Relaxed structures from a DFT study of the aqueous cleavage of the Ga-O bond of Ga(OH)2(H2O)-OGa(OH)2(H2O) (a cluster model of Ga2O3) by H2PO4⁻; 3 further explicit waters

They can include metastable forms and fragments. Learned potentials proposed many of the starting structures.

The reactants' complex (2 Ga, 16 H, 14 O and 1 P atoms, charge -1, singlet), relaxed in B3LYP-D4 in a continuum of water:
33
pbc="F F F"
O -0.372 -1.53 1.39
Ga -1.336 -1.789 -0.249
O -1.401 -3.573 -0.648
O -2.974 -1.006 0.013
O -0.297 -0.865 -1.533
Ga -0.114 1.029 -1.729
O -0.351 1.927 -0.132
O -1.334 1.41 -3.053
O 1.687 1.328 -2.086
O 3.584 0.603 2.43
P 2.574 0.515 1.333
O 3.208 1.137 0.01
O 2.051 -0.883 1.009
O 1.337 1.453 1.703
O -1.036 0.431 2.985
O -2.775 1.405 1.102
O 2.074 -2.006 -1.41
H -0.729 -0.824 2.022
H -0.532 -3.909 -0.915
H -3.604 1.905 1.124
H -3.557 -1.1 -0.755
H 0.66 1.629 0.939
H -1.421 2.365 -3.19
H 2.015 0.798 -2.827
H 0.605 -1.307 -1.603
H 2.608 1.166 -0.811
H 0.618 -1.276 1.243
H -0.197 0.892 2.783
H -1.713 0.898 2.441
H -2.972 0.529 0.666
H -1.252 1.831 0.249
H 2.209 -1.591 -0.515
H 2.736 -1.594 -1.985

The products' complex (2 Ga, 16 H, 14 O and 1 P atoms, charge -1, singlet), relaxed in B3LYP-D4 in a continuum of water:
33
pbc="F F F"
O 2.569 1.744 -4.011
Ga 1.145 1.193 -2.997
O 1.927 -0.174 -1.84
O -0.237 0.282 -3.857
O 0.378 2.476 -1.923
Ga 0.489 0.704 1.282
O -0.168 2.136 2.223
O 2.17 0.833 0.53
O 0.501 -0.839 2.446
O -2.244 -1.683 0.141
P -1.229 -0.964 -0.704
O -1.949 -0.522 -2.055
O 0.023 -1.767 -1.062
O -0.786 0.395 -0.034
O -2.005 -1.298 2.801
O 1.421 -2.779 0.978
O -2.561 1.368 3.261
H 2.341 2.503 -4.568
H 2.153 0.22 -0.931
H 0.078 -0.454 -4.403
H -0.215 2.022 -1.3
H 0.456 2.466 2.888
H 2.871 0.49 1.104
H 0.887 -1.648 1.969
H -0.47 -1.077 2.68
H -1.305 -0.224 -2.782
H 1.221 -0.87 -1.609
H -2.313 -0.375 2.974
H -2.18 -1.452 1.834
H 0.897 -2.493 0.178
H 1.085 -3.659 1.208
H -3.247 1.73 2.681
H -1.706 1.717 2.898

An intermediate (2 Ga, 16 H, 14 O and 1 P atoms, charge -1, singlet), relaxed in B3LYP-D4 in a continuum of water:
33
pbc="F F F"
O -1.969 2.6 0.879
Ga -1.421 1.003 1.594
O -1.749 0.743 3.373
O -2.256 -0.435 0.614
O 0.406 0.836 1.156
Ga 1.351 -0.802 0.926
O -1.212 2.307 -1.765
O 3.14 -0.46 0.759
O 0.862 -1.925 2.306
O 0.646 -1.674 -0.569
P 0.045 -1.221 -1.932
O -0.415 -2.606 -2.631
O -1.257 -0.463 -1.729
O 1.065 -0.538 -2.804
O -1.692 -2.615 1.929
O 1.251 2.608 -0.557
O 3.035 0.891 -1.746
H -2.893 2.801 1.092
H -1.542 -0.166 3.641
H -2.095 -1.328 1.065
H -1.602 2.487 -0.877
H -1.222 1.323 -1.826
H 3.291 0.006 -0.089
H 0.33 -3.173 -2.889
H 1.052 -1.553 3.181
H 0.746 1.559 0.528
H -1.881 -0.495 -0.341
H -0.729 -2.422 2.113
H -1.695 -3.425 1.397
H 1.944 2.097 -1.041
H 0.447 2.57 -1.132
H 2.339 0.335 -2.199
H 3.678 1.134 -2.427

An intermediate (2 Ga, 16 H, 14 O and 1 P atoms, charge -1, singlet), relaxed in B3LYP-D4 in a continuum of water:
33
pbc="F F F"
O -2.051 -0.748 -2.567
Ga -1.562 0.799 -1.663
O -2.611 2.303 -1.816
O 0.192 1.324 -1.979
O -1.575 0.177 0.154
Ga -0.614 -1.428 0.576
O 0.723 -1.841 -0.638
O -1.082 -2.388 2.067
O -2 -2.47 -0.592
O -0.352 1.969 1.644
P 1.041 1.387 1.575
O 1.671 1.628 0.139
O 0.793 -0.232 1.65
O 2.047 1.763 2.605
O 2.91 -1.591 2.136
O -1.311 3.998 -0.001
O 3.346 -1.464 -0.517
H -2.849 -0.636 -3.104
H -3.526 2.138 -1.543
H 0.663 0.684 -2.534
H -1.282 0.918 0.758
H 0.441 -2.512 -1.275
H -0.619 -2.056 2.85
H -2.147 -1.919 -1.426
H -2.869 -2.552 -0.165
H 1.057 1.496 -0.665
H 1.636 -0.767 1.897
H 3.546 -1.087 2.667
H 3.254 -1.563 1.203
H -0.923 3.319 0.594
H -1.82 3.469 -0.656
H 2.359 -1.58 -0.621
H 3.515 -0.54 -0.756
